LiIrO2 (R-3m)

This crystal was derived from NaIrS2 (R-3m; itself a constructed crystal) by replacing Na by Li, then replacing S by O.

We optimised the atoms and lattice with plane-wave r2SCAN in our DFT code, keeping the symmetry. For comparison we relaxed it with the hybrid HSE06 (our DFT code) and PBEsol (our DFT code).

Computing times, on virtual CPUs of a shared AMD EPYC server
Method | k-points | One run
r2SCAN (our DFT code) | 11×11×11 | 27 s on 1 CPU
PBEsol (our DFT code) | 11×11×11 | 18 s on 1 CPU
r2SCAN+D3(BJ) (our DFT code) | 11×11×11 | 17 s on 1 CPU
DSH (VASP) | 6×6×6 | not given
HSE06 (our DFT code) | 5×5×5 | 18 s on 1 CPU
RPA@r2SCAN (VASP) | n/a | not given
One run is the wall time to compute the 4-atom cell from scratch, at fixed geometry with those k-points, plus any analysis of its bands, orbitals and charges, which differs between methods. One run of DSH (VASP) leaves out the run for its permittivity. Semilocal runs correct the energies, forces and stresses of HSE06 (our DFT code) for a coarse k-mesh, and a single run's time leaves them out. The RPA's time for a cell covers about twenty starts of its program, on the primitive cell and several k-meshes, which count as one run.

Spin-orbit coupling is left out of the properties listed below, though the crystal holds Ir. The HSE06 k-mesh is coarse, which can put its gap about 0.05 eV off.

{"space_group": "R-3m (No. 166, hexagonal axes)", "abc_angstrom": [3.154, 3.154, 13.676], "angles": [90, 90, 120], "sites": [["Li", "3a", 0, 0, 0], ["O", "6c", 0, 0, 0.24], ["Ir", "3b", 0, 0, 0.5]]}

Li has 6 O at 2.22 Å; Ir has 6 O at 2.08 Å.

Property | Method and value
Band gap (eV) | r2SCAN gives 1.96, HSE06 gives 3.36, PBEsol gives 1.39
Formation energy (eV/atom) | r2SCAN gives −1.187, HSE06 gives −1.149, PBEsol gives −1.061
Volume per atom (Å³) | r2SCAN gives 9.82, HSE06 gives 9.73, PBEsol gives 9.76
Bulk modulus (GPa) | HSE06 gives 133, PBEsol gives 124
Harmonic-mean electron mass (m_e) | r2SCAN gives 1.048, HSE06 gives 0.949, PBEsol gives 1.036
Harmonic-mean hole mass (m_e) | r2SCAN gives 2.39, HSE06 gives 2.59, PBEsol gives 1.92

In r2SCAN the gap is indirect; the valence edge is mainly Ir d and O p; the conduction edge is mainly Ir d.

At 0 K, r2SCAN finds a vibration that is very soft or unstable, though BEEF-vdW in the program VASP finds no imaginary vibration at the zone centre. The RPA's numerical error is about 5 meV per atom in a crystal with a clear gap and 15 in one without, or at times three times that, so it doesn't resolve smaller differences. In RPA@r2SCAN (VASP), at the r2SCAN geometry, this crystal's formation energy from the elements is −1.182 eV/atom.